Relaxed structures from a DFT study of Mo on W's site beside an adatom of H in free-standing monolayer 2H-WS2

They can include metastable forms and reference structures, such as a clean host or a free molecule. Learned potentials proposed many of the starting structures, and made any amorphous part.

A slab (HMoS72W35, charge +2, net moment 1 μB), relaxed in r2SCAN+rVV10:
109
Lattice="19.0199 0 0 -9.5099 16.4717 0 0 0 19" pbc="T T F"
S 0.006 1.835 7.314
S 3.167 1.829 7.313
S 6.34 1.83 7.304
S 9.509 1.83 7.303
S 12.68 1.831 7.309
S 15.849 1.833 7.31
S -1.584 4.574 7.309
S 1.589 4.576 7.306
S 4.754 4.572 7.303
S 7.925 4.576 7.302
S 11.095 4.573 7.302
S 14.262 4.573 7.305
S -3.169 7.317 7.302
S -0.001 7.318 7.302
S 3.172 7.321 7.302
S 6.343 7.318 7.303
S 9.508 7.319 7.302
S 12.678 7.32 7.302
S -4.758 10.064 7.302
S -1.585 10.067 7.302
S 1.589 10.064 7.302
S 4.755 10.062 7.305
S 7.926 10.066 7.308
S 11.095 10.063 7.305
S -6.341 12.813 7.309
S -3.169 12.811 7.303
S 0 12.811 7.303
S 3.172 12.813 7.307
S 6.337 12.8 7.308
S 9.511 12.806 7.31
S -7.915 15.558 7.316
S -4.753 15.556 7.305
S -1.584 15.559 7.303
S 1.584 15.557 7.304
S 4.744 15.557 7.309
S 7.922 15.555 7.367
Mo 0.044 0.024 8.893
W 6.339 -0.001 8.866
W 9.512 -0.001 8.865
W 12.67 0.002 8.873
W 15.802 0.021 8.882
W -1.58 2.747 8.875
W 4.761 2.744 8.868
W 11.088 2.744 8.867
W 14.266 2.749 8.873
W 1.583 2.753 8.876
W 7.925 2.75 8.864
W 0.007 5.491 8.867
W 3.174 5.496 8.866
W 6.337 5.486 8.864
W 9.514 5.487 8.864
W 12.677 5.494 8.865
W 15.843 5.488 8.867
W -4.751 8.232 8.864
W -1.585 8.24 8.863
W 1.582 8.232 8.864
W 4.761 8.23 8.865
W 7.925 8.236 8.867
W 11.09 8.23 8.865
W -6.34 10.982 8.867
W -3.175 10.977 8.863
W 0.006 10.978 8.863
W 3.17 10.982 8.866
W 6.334 10.971 8.873
W 9.516 10.974 8.873
W -7.923 13.728 8.875
W -4.748 13.724 8.867
W -1.585 13.732 8.864
W 1.58 13.725 8.866
W 4.756 13.723 8.873
W 7.921 13.675 8.882
W -6.33 16.469 8.876
S 7.922 15.555 10.341
S 3.176 1.835 10.434
S 6.344 1.83 10.428
S 9.506 1.83 10.427
S 12.673 1.836 10.433
S 15.843 1.85 10.443
S 0.01 1.859 10.447
S -1.585 4.584 10.43
S 1.591 4.586 10.432
S 4.756 4.575 10.428
S 7.925 4.576 10.426
S 11.094 4.575 10.428
S 14.259 4.582 10.431
S -3.169 7.321 10.426
S -0.001 7.322 10.426
S 3.171 7.322 10.426
S 6.342 7.316 10.427
S 9.509 7.316 10.427
S 12.679 7.321 10.426
S -4.755 10.063 10.426
S -1.585 10.067 10.423
S 1.586 10.063 10.426
S 4.749 10.056 10.431
S 7.925 10.058 10.433
S 11.101 10.057 10.43
S -6.333 12.808 10.431
S -3.166 12.808 10.426
S -0.002 12.809 10.425
S 3.164 12.809 10.43
S 6.323 12.789 10.444
S 9.523 12.793 10.443
S -7.892 15.549 10.446
S -4.742 15.553 10.433
S -1.584 15.558 10.427
S 1.576 15.554 10.432
S 4.728 15.55 10.443
H 7.888 15.539 11.698

A slab (HMoS72W35, charge +1), relaxed in r2SCAN+rVV10:
109
Lattice="19.0199 0 0 -9.5099 16.4717 0 0 0 19" pbc="T T F"
S 0.009 1.838 7.321
S 3.17 1.829 7.319
S 6.34 1.831 7.309
S 9.509 1.831 7.307
S 12.679 1.831 7.313
S 15.848 1.836 7.315
S -1.583 4.575 7.314
S 1.589 4.579 7.312
S 4.757 4.574 7.309
S 7.925 4.575 7.307
S 11.094 4.575 7.307
S 14.263 4.576 7.309
S -3.17 7.32 7.307
S 0.001 7.321 7.307
S 3.171 7.32 7.307
S 6.341 7.318 7.307
S 9.51 7.319 7.307
S 12.679 7.32 7.307
S -4.755 10.065 7.307
S -1.585 10.065 7.306
S 1.586 10.065 7.306
S 4.755 10.061 7.309
S 7.926 10.063 7.314
S 11.096 10.063 7.31
S -6.338 12.811 7.315
S -3.169 12.811 7.307
S 0 12.811 7.306
S 3.17 12.81 7.311
S 6.335 12.799 7.312
S 9.514 12.805 7.315
S -7.912 15.559 7.321
S -4.749 15.556 7.312
S -1.584 15.557 7.307
S 1.581 15.558 7.309
S 4.743 15.557 7.312
S 7.922 15.554 7.368
Mo 0.044 0.025 8.897
W 6.345 0.002 8.873
W 9.508 0.002 8.871
W 12.67 -0.001 8.878
W 15.802 0.022 8.884
W -1.579 2.747 8.881
W 4.758 2.746 8.875
W 7.925 2.746 8.871
W 11.092 2.747 8.873
W 1.587 2.757 8.882
W 14.262 2.752 8.878
W -3.172 5.493 8.873
W 0.003 5.495 8.874
W 3.175 5.492 8.873
W 6.341 5.489 8.871
W 9.51 5.49 8.87
W 12.677 5.491 8.871
W -4.755 8.235 8.87
W -1.585 8.236 8.869
W 1.586 8.236 8.87
W 4.756 8.232 8.872
W 7.926 8.231 8.873
W 11.095 8.232 8.871
W -6.338 10.976 8.873
W -3.169 10.98 8.87
W 0 10.981 8.869
W 3.169 10.977 8.872
W 6.335 10.971 8.878
W 9.515 10.974 8.879
W -7.92 13.729 8.881
W -4.749 13.726 8.874
W -1.584 13.726 8.87
W 1.582 13.727 8.872
W 4.752 13.724 8.878
W 7.921 13.673 8.884
W -6.328 16.467 8.882
S 7.921 15.553 10.338
S 3.178 1.834 10.441
S 6.344 1.831 10.437
S 9.508 1.831 10.436
S 12.672 1.835 10.439
S 15.843 1.85 10.447
S -1.585 4.584 10.437
S 1.591 4.589 10.44
S 4.759 4.577 10.437
S 7.926 4.575 10.435
S 11.093 4.577 10.435
S 14.261 4.584 10.438
S -3.17 7.323 10.434
S 0 7.325 10.435
S 3.171 7.322 10.435
S 6.341 7.317 10.436
S 9.511 7.317 10.436
S 12.68 7.32 10.434
S -4.752 10.063 10.434
S -1.584 10.065 10.432
S 1.583 10.065 10.434
S 4.749 10.056 10.438
S 7.926 10.055 10.439
S 11.101 10.057 10.438
S -6.331 12.806 10.438
S -3.165 12.808 10.435
S -0.001 12.809 10.434
S 3.163 12.807 10.436
S 6.322 12.79 10.448
S 9.524 12.794 10.448
S -4.739 15.553 10.44
S -1.583 15.555 10.435
S 1.574 15.555 10.437
S 4.728 15.551 10.448
S 0.012 1.86 10.451
S -7.892 15.55 10.452
H 7.883 15.532 11.694

A slab (HMoS72W35, charge +1), relaxed in r2SCAN+rVV10:
109
Lattice="19.0199 0 0 -9.5099 16.4717 0 0 0 19" pbc="T T F"
S 0 1.816 7.818
S 3.166 1.821 7.801
S 6.338 1.831 7.779
S 9.51 1.831 7.769
S 12.684 1.831 7.772
S 15.858 1.825 7.79
S -1.584 4.571 7.781
S 1.586 4.57 7.784
S 4.756 4.571 7.777
S 7.926 4.575 7.769
S 11.096 4.575 7.767
S 14.266 4.571 7.772
S -3.171 7.319 7.769
S 0 7.318 7.771
S 3.171 7.318 7.77
S 6.342 7.319 7.769
S 9.511 7.32 7.769
S 12.679 7.319 7.769
S -4.757 10.066 7.774
S -1.588 10.067 7.769
S 1.585 10.065 7.768
S 4.757 10.066 7.77
S 7.929 10.067 7.777
S 11.093 10.067 7.78
S -6.348 12.814 7.799
S -3.178 12.816 7.781
S -0.002 12.812 7.769
S 3.172 12.812 7.771
S 6.345 12.812 7.784
S 9.515 12.818 7.801
S -7.919 15.553 7.85
S -4.762 15.561 7.799
S -1.586 15.558 7.773
S 1.586 15.557 7.769
S 4.759 15.557 7.781
S 7.937 15.563 7.819
W 6.35 0.004 9.346
W 9.512 0.002 9.333
W 12.676 0.001 9.336
W 7.928 2.747 9.335
W 11.096 2.746 9.332
W 14.264 2.745 9.341
W 0 5.494 9.341
W 3.174 5.493 9.339
W 6.343 5.491 9.335
W 9.511 5.489 9.332
W 12.679 5.489 9.332
W 15.846 5.492 9.336
W -1.586 8.236 9.332
W 1.586 8.236 9.332
W 4.756 8.235 9.332
W 7.926 8.232 9.335
W 11.094 8.231 9.336
W 14.264 8.232 9.333
W -3.17 10.979 9.337
W 0 10.981 9.331
W 3.17 10.98 9.332
W 6.34 10.975 9.339
W 12.681 10.97 9.346
W -1.584 13.727 9.337
W 1.584 13.726 9.332
W 4.751 13.724 9.341
Mo 0.002 -0.001 9.402
W 3.188 0.013 9.383
W 4.759 2.748 9.351
W -1.588 2.753 9.358
W 1.587 2.751 9.362
W 9.509 10.976 9.351
W -4.754 13.725 9.356
W 7.921 13.721 9.362
W 11.092 13.704 9.383
W 6.331 16.47 9.358
S 6.353 1.836 10.907
S 9.514 1.831 10.897
S 12.675 1.831 10.9
S 15.839 1.836 10.916
S -0.006 1.888 10.933
S 3.182 1.853 10.931
S -1.591 4.595 10.907
S 1.589 4.594 10.91
S 4.762 4.585 10.904
S 7.929 4.577 10.897
S 11.095 4.575 10.895
S 14.261 4.578 10.9
S -3.171 7.323 10.897
S 0 7.327 10.898
S 3.171 7.326 10.898
S 6.341 7.32 10.897
S 9.51 7.315 10.898
S 12.68 7.316 10.897
S -4.748 10.055 10.902
S -1.583 10.065 10.896
S 1.584 10.066 10.894
S 4.751 10.062 10.898
S 7.92 10.055 10.904
S 11.096 10.051 10.908
S -6.32 12.777 10.924
S -3.16 12.805 10.906
S 0.002 12.809 10.896
S 3.164 12.807 10.898
S 6.325 12.798 10.91
S 9.496 12.789 10.931
S 7.871 15.532 10.933
S -4.716 15.556 10.924
S -1.572 15.556 10.902
S 1.583 15.555 10.897
S 4.735 15.552 10.907
S -7.769 15.466 11.04
H -9.014 16.185 11.233

A slab (HMoS72W35, net moment 1 μB), relaxed in r2SCAN+rVV10:
109
Lattice="19.0199 0 0 -9.5099 16.4717 0 0 0 19" pbc="T T F"
S 3.172 1.83 7.371
S 6.346 1.83 7.376
S 9.516 1.831 7.386
S 12.686 1.829 7.4
S 15.85 1.812 7.42
S -0.001 1.858 7.36
S -1.59 4.573 7.394
S 1.586 4.587 7.375
S 4.759 4.579 7.376
S 7.93 4.577 7.383
S 11.099 4.575 7.393
S 14.266 4.569 7.401
S -3.172 7.319 7.392
S -0.002 7.323 7.384
S 3.171 7.325 7.381
S 6.344 7.324 7.386
S 9.512 7.323 7.393
S 12.68 7.32 7.396
S -4.757 10.064 7.392
S -1.586 10.064 7.387
S 1.586 10.067 7.386
S 4.757 10.068 7.391
S 7.928 10.071 7.4
S 11.091 10.069 7.401
S -6.344 12.806 7.394
S -3.169 12.807 7.384
S 0.002 12.81 7.386
S 3.174 12.813 7.395
S 6.346 12.816 7.416
S 9.496 12.819 7.42
S -7.901 15.54 7.36
S 7.913 15.549 7.449
S -4.743 15.55 7.374
S -1.58 15.554 7.381
S 1.589 15.556 7.391
S 4.763 15.558 7.416
Mo 0.046 0.026 8.892
W 6.344 0 8.94
W 9.509 -0.001 8.948
W 4.757 2.746 8.934
W 7.926 2.745 8.944
W 1.585 2.755 8.931
W 0.003 5.493 8.946
W 3.173 5.493 8.94
W 6.341 5.49 8.944
W 1.585 8.236 8.946
W 4.755 8.234 8.948
W 0 10.98 8.949
W -4.751 13.726 8.946
W -1.584 13.725 8.946
W -6.331 16.466 8.931
W 12.672 0 8.963
W -1.58 2.742 8.961
W 11.095 2.745 8.956
W 14.266 2.743 8.97
W -3.17 5.492 8.958
W 9.511 5.49 8.952
W 12.68 5.489 8.959
W -4.754 8.235 8.957
W -1.585 8.236 8.951
W 7.926 8.235 8.956
W 11.095 8.235 8.959
W -6.338 10.979 8.958
W -3.169 10.98 8.951
W 3.168 10.979 8.953
W 6.337 10.972 8.963
W 9.509 10.982 8.97
W -7.924 13.731 8.961
W 1.583 13.724 8.953
W 4.748 13.721 8.971
W 7.912 13.72 9.005
W 6.329 16.463 9.005
S 0.015 1.829 10.496
S 3.171 1.83 10.49
S 6.338 1.83 10.502
S 9.504 1.829 10.512
S 12.672 1.832 10.527
S 15.855 1.846 10.539
S -1.577 4.579 10.516
S 1.591 4.576 10.503
S 4.755 4.572 10.502
S 7.922 4.573 10.509
S 11.092 4.575 10.518
S 14.265 4.58 10.524
S -3.167 7.323 10.519
S 0.003 7.32 10.511
S 3.169 7.317 10.507
S 6.337 7.315 10.512
S 9.509 7.317 10.518
S 12.681 7.32 10.52
S -4.751 10.066 10.519
S -1.584 10.066 10.513
S 1.582 10.062 10.512
S 4.747 10.055 10.518
S 7.923 10.057 10.527
S 11.1 10.063 10.524
S -6.332 12.815 10.516
S -3.168 12.812 10.51
S -0.004 12.809 10.512
S 3.157 12.803 10.523
S 6.319 12.783 10.538
S 9.527 12.807 10.539
S -7.918 15.568 10.496
S -4.751 15.56 10.503
S -1.588 15.556 10.507
S 1.572 15.554 10.517
S 4.721 15.551 10.538
S 7.83 15.5 10.68
H 6.952 14.993 11.64

A slab (HMoS72W35, net moment 1 μB), relaxed in r2SCAN+rVV10:
109
Lattice="19.0199 0 0 -9.5099 16.4717 0 0 0 19" pbc="T T F"
S -0.002 1.815 7.414
S 3.168 1.849 7.354
S 6.346 1.833 7.365
S 9.517 1.831 7.372
S 12.687 1.83 7.383
S 15.859 1.826 7.398
S -1.583 4.57 7.396
S 1.58 4.572 7.388
S 4.756 4.583 7.369
S 7.93 4.58 7.372
S 11.101 4.577 7.38
S 14.27 4.574 7.389
S -3.17 7.32 7.391
S -0.002 7.319 7.387
S 3.168 7.322 7.379
S 6.342 7.324 7.377
S 9.514 7.324 7.382
S 12.682 7.323 7.388
S -4.759 10.069 7.395
S -1.588 10.064 7.388
S 1.583 10.064 7.383
S 4.755 10.067 7.382
S 7.927 10.069 7.387
S 11.096 10.071 7.395
S -6.354 12.815 7.411
S -3.176 12.809 7.388
S -0.001 12.808 7.38
S 3.17 12.809 7.382
S 6.342 12.812 7.392
S 9.516 12.821 7.413
S -7.936 15.547 7.434
S -4.734 15.546 7.353
S -1.576 15.552 7.37
S 1.589 15.554 7.378
S 4.756 15.554 7.388
S 7.931 15.556 7.414
W 3.207 0.015 8.883
W 6.348 0 8.927
W 9.512 0 8.936
W 12.677 -0.001 8.945
W 7.929 2.747 8.931
W 11.097 2.745 8.941
W 4.759 2.751 8.926
W 3.173 5.491 8.94
W 6.342 5.491 8.935
W 9.512 5.491 8.94
W 12.682 5.49 8.948
W 1.585 8.235 8.946
W 4.755 8.234 8.942
W 7.925 8.234 8.945
W -0.001 10.98 8.946
W 3.168 10.979 8.945
W -1.584 13.728 8.941
W 1.583 13.725 8.943
W -1.58 2.744 8.966
W 1.587 2.74 8.951
W 14.267 2.744 8.953
W -3.169 5.49 8.954
W 0.002 5.492 8.953
W -4.755 8.235 8.954
W -1.584 8.236 8.952
W 11.096 8.235 8.951
W -6.341 10.981 8.964
W -3.169 10.981 8.953
W 6.337 10.978 8.95
W 9.507 10.976 8.958
W -4.757 13.733 8.952
W 4.75 13.723 8.951
W 7.914 13.724 8.967
W 11.089 13.726 9.001
W 6.332 16.466 8.96
Mo 9.502 16.46 9.004
S 0.007 1.85 10.533
S 3.183 1.815 10.487
S 6.343 1.832 10.488
S 9.508 1.831 10.499
S 12.676 1.829 10.508
S 15.846 1.829 10.522
S -1.583 4.581 10.52
S 1.594 4.575 10.509
S 4.759 4.572 10.498
S 7.925 4.573 10.498
S 11.093 4.573 10.506
S 14.263 4.574 10.514
S -3.169 7.321 10.516
S 0.003 7.322 10.514
S 3.172 7.318 10.506
S 6.339 7.316 10.503
S 9.508 7.316 10.508
S 12.679 7.317 10.514
S -4.75 10.063 10.519
S -1.582 10.067 10.514
S 1.585 10.065 10.508
S 4.751 10.06 10.508
S 7.918 10.056 10.514
S 11.093 10.059 10.522
S -6.321 12.805 10.533
S -3.167 12.818 10.509
S -0.001 12.813 10.506
S 3.163 12.808 10.509
S 6.325 12.802 10.52
S 9.491 12.79 10.532
S 7.891 15.548 10.534
S -4.758 15.573 10.491
S -1.585 15.561 10.499
S 1.58 15.556 10.504
S 4.74 15.552 10.515
S -8.017 15.496 10.673
H 10.112 14.996 11.647

A slab (HMoS72W35, net moment 1 μB), relaxed in r2SCAN+rVV10:
109
Lattice="19.0199 0 0 -9.5099 16.4717 0 0 0 19" pbc="T T F"
S 3.172 1.831 7.682
S 6.347 1.83 7.686
S 9.518 1.831 7.7
S 12.689 1.828 7.722
S -0.005 1.869 7.673
S -1.594 4.572 7.713
S 1.586 4.59 7.686
S 4.759 4.58 7.686
S 7.931 4.578 7.695
S 11.1 4.575 7.708
S 14.267 4.566 7.72
S -3.173 7.318 7.708
S -0.003 7.323 7.698
S 3.172 7.327 7.693
S 6.345 7.326 7.7
S 9.513 7.324 7.708
S 12.679 7.32 7.712
S -4.758 10.063 7.708
S -1.586 10.065 7.701
S 1.588 10.07 7.701
S 4.758 10.072 7.709
S 7.929 10.073 7.722
S 11.088 10.071 7.72
S -6.347 12.804 7.713
S -3.168 12.806 7.698
S 0.006 12.81 7.702
S 3.183 12.818 7.723
S -7.893 15.531 7.674
S -4.741 15.549 7.686
S -1.578 15.553 7.693
S 1.592 15.555 7.709
S 15.848 1.802 7.751
S 6.352 12.824 7.753
S 9.486 12.822 7.751
S 7.911 15.548 7.805
S 4.773 15.56 7.753
Mo 0.062 0.035 9.194
W 4.758 2.746 9.245
W 1.587 2.759 9.242
W -6.327 16.465 9.242
W 6.345 0 9.251
W 9.508 -0.001 9.262
W 12.668 0.001 9.287
W -1.585 2.745 9.283
W 7.926 2.745 9.255
W 11.094 2.746 9.272
W 14.265 2.744 9.296
W -3.171 5.494 9.276
W 0.003 5.494 9.26
W 3.173 5.494 9.251
W 6.341 5.49 9.255
W 9.511 5.49 9.266
W 12.68 5.49 9.275
W -4.754 8.236 9.273
W -1.585 8.236 9.265
W 1.585 8.236 9.26
W 4.754 8.233 9.262
W 7.926 8.233 9.272
W 11.095 8.235 9.275
W -6.337 10.977 9.276
W -3.169 10.98 9.265
W 0 10.98 9.264
W 3.168 10.979 9.273
W 6.336 10.969 9.287
W 9.509 10.98 9.296
W -7.924 13.725 9.283
W -4.75 13.725 9.26
W -1.584 13.725 9.26
W 1.582 13.725 9.273
W 4.751 13.723 9.308
W 15.835 0 9.355
W 7.918 13.712 9.355
S 0.015 1.842 10.812
S 3.173 1.831 10.8
S 6.338 1.831 10.812
S 9.502 1.83 10.825
S 12.666 1.835 10.848
S -1.577 4.586 10.833
S 1.593 4.579 10.815
S 4.755 4.572 10.812
S 7.921 4.572 10.821
S 11.09 4.576 10.834
S 14.264 4.585 10.844
S -3.166 7.326 10.835
S 0.003 7.321 10.824
S 3.169 7.316 10.82
S 6.336 7.312 10.825
S 9.509 7.315 10.834
S 12.681 7.32 10.837
S 4.744 10.049 10.837
S -4.748 10.066 10.835
S -1.584 10.066 10.828
S 1.58 10.06 10.828
S 7.923 10.051 10.848
S 11.103 10.059 10.844
S -6.326 12.811 10.833
S -3.167 12.813 10.824
S -0.007 12.808 10.828
S 3.152 12.8 10.848
S -7.906 15.563 10.812
S -4.747 15.561 10.815
S -1.589 15.557 10.82
S 1.565 15.554 10.837
S 15.851 1.856 10.874
S 6.309 12.759 10.876
S 9.534 12.798 10.874
S 4.695 15.554 10.876
S 7.626 15.383 11.174
H 8.796 16.058 11.327

A slab (HMoS72W35, net moment 1 μB), relaxed in r2SCAN+rVV10:
109
Lattice="19.0199 0 0 -9.5099 16.4717 0 0 0 19" pbc="T T F"
S 3.181 1.836 7.371
S 6.355 1.836 7.375
S 9.525 1.836 7.386
S 12.696 1.834 7.399
S 15.859 1.818 7.419
S 0.008 1.863 7.36
S -1.581 4.578 7.394
S 1.595 4.593 7.374
S 4.768 4.584 7.375
S 7.939 4.583 7.383
S 11.108 4.58 7.392
S 14.276 4.574 7.4
S -3.163 7.324 7.392
S 0.007 7.328 7.383
S 3.181 7.331 7.38
S 6.353 7.329 7.386
S 9.522 7.328 7.392
S 12.689 7.325 7.395
S -4.748 10.069 7.392
S -1.577 10.07 7.386
S 1.595 10.073 7.385
S 4.767 10.074 7.39
S 7.937 10.076 7.399
S 11.1 10.075 7.4
S -6.335 12.812 7.394
S -3.159 12.812 7.383
S 0.012 12.815 7.385
S 3.184 12.818 7.394
S 6.355 12.821 7.415
S 9.505 12.824 7.419
S -7.891 15.546 7.36
S -4.734 15.556 7.374
S -1.57 15.56 7.38
S 1.598 15.561 7.39
S 4.772 15.563 7.415
S 7.922 15.554 7.448
Mo 0.055 0.031 8.892
W 3.188 -0.001 8.931
W 6.353 0.005 8.939
W 9.518 0.005 8.948
W 1.594 2.76 8.931
W 4.767 2.751 8.934
W 7.935 2.751 8.943
W 0.012 5.499 8.946
W 3.182 5.498 8.939
W 6.35 5.495 8.943
W 1.594 8.241 8.945
W 4.764 8.239 8.948
W 0.009 10.985 8.948
W -4.741 13.731 8.945
W -1.575 13.731 8.945
W 12.681 0.006 8.962
W -1.57 2.748 8.96
W 14.275 2.748 8.97
W 11.104 2.751 8.955
W -3.16 5.497 8.958
W 9.52 5.495 8.951
W 12.69 5.495 8.958
W -4.745 8.241 8.956
W -1.575 8.241 8.95
W 7.935 8.24 8.955
W 11.104 8.241 8.958
W -6.328 10.985 8.958
W -3.16 10.985 8.95
W 3.177 10.984 8.953
W 6.346 10.978 8.962
W 9.518 10.987 8.97
W -7.915 13.736 8.96
W 1.592 13.73 8.953
W 4.757 13.727 8.971
W 7.922 13.725 9.004
W 6.338 16.468 9.004
S 0.024 1.834 10.496
S 3.18 1.835 10.49
S 6.347 1.836 10.501
S 9.514 1.835 10.511
S 12.681 1.837 10.526
S 15.865 1.851 10.539
S -1.568 4.585 10.515
S 1.6 4.582 10.502
S 4.764 4.577 10.501
S 7.932 4.578 10.508
S 11.101 4.581 10.518
S 14.275 4.585 10.524
S -3.157 7.328 10.518
S 0.012 7.326 10.51
S 3.179 7.322 10.507
S 6.347 7.32 10.511
S 9.519 7.322 10.518
S 12.69 7.326 10.52
S -4.741 10.072 10.518
S -1.574 10.071 10.512
S 1.591 10.067 10.511
S 4.756 10.06 10.517
S 7.932 10.062 10.526
S 11.109 10.068 10.524
S -6.322 12.82 10.515
S -3.159 12.818 10.51
S 0.005 12.815 10.511
S 3.167 12.808 10.523
S 6.328 12.789 10.537
S 9.536 12.812 10.538
S -7.909 15.574 10.496
S -4.741 15.565 10.502
S -1.578 15.562 10.507
S 1.581 15.559 10.517
S 4.731 15.556 10.537
S 7.839 15.506 10.679
H 6.961 15 11.64

A slab (HMoS72W35, charge +1), relaxed in HSE06:
109
Lattice="18.9535 0 0 -9.4768 16.4142 0 0 0 19" pbc="T T F"
S 0.009 1.828 7.329
S 3.158 1.823 7.323
S 6.318 1.825 7.314
S 9.477 1.826 7.313
S 12.635 1.825 7.321
S 15.792 1.829 7.322
S -1.578 4.559 7.321
S 1.583 4.563 7.317
S 4.74 4.559 7.314
S 7.898 4.56 7.313
S 11.056 4.559 7.313
S 14.214 4.561 7.316
S -3.158 7.295 7.313
S 0.001 7.296 7.313
S 3.16 7.295 7.313
S 6.32 7.294 7.313
S 9.477 7.294 7.313
S 12.636 7.295 7.313
S -4.738 10.031 7.313
S -1.579 10.031 7.312
S 1.58 10.031 7.313
S 4.738 10.027 7.316
S 7.898 10.029 7.32
S 11.057 10.028 7.316
S -6.317 12.768 7.32
S -3.158 12.767 7.312
S 0.001 12.767 7.313
S 3.159 12.767 7.319
S 6.313 12.756 7.32
S 9.481 12.761 7.322
S -7.889 15.507 7.329
S -4.733 15.503 7.317
S -1.579 15.503 7.313
S 1.576 15.504 7.316
S 4.727 15.503 7.321
S 7.898 15.502 7.378
Mo 0.043 0.025 8.9
W 6.322 0.002 8.873
W 9.475 0.002 8.873
W 12.626 -0.001 8.881
W 15.75 0.022 8.888
W -1.573 2.737 8.883
W 1.58 2.747 8.883
W 4.741 2.737 8.875
W 7.898 2.737 8.872
W 11.053 2.738 8.875
W 14.213 2.744 8.881
W -3.161 5.474 8.875
W 0.003 5.476 8.875
W 3.163 5.474 8.873
W 6.319 5.471 8.872
W 9.477 5.471 8.872
W 12.634 5.473 8.873
W -4.738 8.207 8.871
W -1.579 8.208 8.871
W 1.58 8.207 8.872
W 4.739 8.204 8.873
W 7.898 8.203 8.874
W 11.057 8.204 8.873
W -6.316 10.939 8.874
W -3.158 10.943 8.871
W 0.001 10.943 8.871
W 3.158 10.939 8.874
W 6.313 10.934 8.88
W 9.483 10.937 8.88
W 7.894 13.628 8.888
W -7.893 13.683 8.882
W -4.733 13.679 8.874
W -1.579 13.679 8.871
W 1.576 13.679 8.874
W 4.736 13.677 8.881
W -6.308 16.409 8.882
S 7.897 15.502 10.337
S 3.166 1.828 10.437
S 6.321 1.825 10.432
S 9.474 1.826 10.432
S 12.628 1.829 10.437
S 15.788 1.846 10.446
S 0.013 1.852 10.446
S -1.578 4.569 10.434
S 1.585 4.573 10.436
S 4.742 4.561 10.433
S 7.898 4.56 10.431
S 11.054 4.562 10.432
S 14.212 4.569 10.435
S -3.158 7.298 10.431
S 0.001 7.3 10.432
S 3.16 7.296 10.431
S 6.319 7.292 10.432
S 9.478 7.292 10.432
S 12.637 7.296 10.431
S -4.735 10.03 10.431
S -1.579 10.031 10.429
S 1.577 10.03 10.431
S 4.732 10.021 10.435
S 7.899 10.021 10.436
S 11.063 10.023 10.435
S 6.3 12.745 10.446
S 9.493 12.749 10.445
S -6.309 12.763 10.434
S -3.155 12.764 10.431
S -0.002 12.765 10.431
S 3.152 12.762 10.434
S -7.866 15.499 10.446
S -4.724 15.5 10.436
S -1.578 15.502 10.431
S 1.568 15.501 10.435
S 4.711 15.497 10.446
H 7.864 15.483 11.688

A slab (HMoS72W35, net moment 1 μB), relaxed in HSE06:
109
Lattice="18.9535 0 0 -9.4768 16.4142 0 0 0 19" pbc="T T F"
S -0.003 1.805 7.428
S 3.155 1.848 7.36
S 6.324 1.827 7.374
S 9.484 1.825 7.382
S 12.643 1.824 7.393
S 15.805 1.82 7.409
S -1.578 4.554 7.407
S 1.573 4.556 7.398
S 4.739 4.569 7.378
S 7.902 4.565 7.381
S 11.062 4.562 7.39
S 14.22 4.558 7.4
S -3.159 7.294 7.402
S -0.003 7.293 7.398
S 3.156 7.297 7.389
S 6.319 7.3 7.387
S 9.481 7.3 7.392
S 12.638 7.298 7.399
S -4.743 10.034 7.406
S -1.583 10.029 7.398
S 1.577 10.03 7.393
S 4.738 10.032 7.392
S 7.9 10.035 7.397
S 11.058 10.037 7.406
S -6.334 12.772 7.424
S -3.165 12.764 7.398
S -0.001 12.763 7.39
S 3.159 12.765 7.392
S 6.32 12.768 7.402
S 9.484 12.778 7.425
S -7.913 15.494 7.448
S -4.715 15.489 7.36
S -1.57 15.498 7.38
S 1.584 15.501 7.387
S 4.741 15.501 7.398
S 7.908 15.505 7.427
W 3.199 0.018 8.881
W 6.326 0 8.931
W 9.479 0 8.941
W 4.741 2.742 8.928
W 7.901 2.738 8.935
W 11.058 2.736 8.946
W 3.162 5.472 8.945
W 6.319 5.472 8.94
W 9.478 5.472 8.945
W 4.738 8.206 8.947
W 7.897 8.206 8.949
W 3.157 10.941 8.95
W -1.578 13.68 8.946
W 1.578 13.678 8.948
W 12.634 -0.001 8.951
W -1.574 2.734 8.972
W 1.578 2.731 8.957
W 14.218 2.734 8.958
W -3.159 5.471 8.961
W 0.001 5.473 8.959
W 12.637 5.471 8.954
W -4.738 8.207 8.96
W -1.579 8.207 8.958
W 1.579 8.207 8.951
W 11.057 8.207 8.957
W -6.319 10.943 8.971
W -3.158 10.943 8.959
W -0.001 10.943 8.952
W 6.315 10.941 8.955
W 9.473 10.938 8.965
W -4.741 13.684 8.958
W 4.734 13.676 8.955
W 7.887 13.678 8.973
W 11.048 13.679 9.01
W 6.312 16.409 8.966
Mo 9.467 16.404 9.013
S 0.007 1.842 10.533
S 3.172 1.807 10.485
S 6.32 1.826 10.486
S 9.475 1.825 10.498
S 12.631 1.823 10.509
S 15.79 1.823 10.524
S -1.578 4.566 10.521
S 1.588 4.56 10.509
S 4.743 4.556 10.497
S 7.897 4.557 10.498
S 11.054 4.558 10.506
S 14.213 4.559 10.516
S -3.158 7.296 10.518
S 0.003 7.297 10.515
S 3.161 7.293 10.506
S 6.316 7.291 10.503
S 9.474 7.291 10.508
S 12.635 7.292 10.515
S -4.733 10.028 10.521
S -1.577 10.033 10.515
S 1.579 10.03 10.509
S 4.734 10.026 10.508
S 7.889 10.021 10.514
S 11.053 10.024 10.524
S 9.456 12.745 10.534
S -6.298 12.761 10.536
S -3.155 12.774 10.511
S -0.001 12.769 10.507
S 3.152 12.764 10.509
S 6.303 12.758 10.52
S -4.743 15.521 10.489
S -1.58 15.508 10.499
S 1.574 15.502 10.505
S 4.724 15.498 10.515
S 7.865 15.496 10.534
S -8.004 15.44 10.686
H 10.062 14.937 11.64
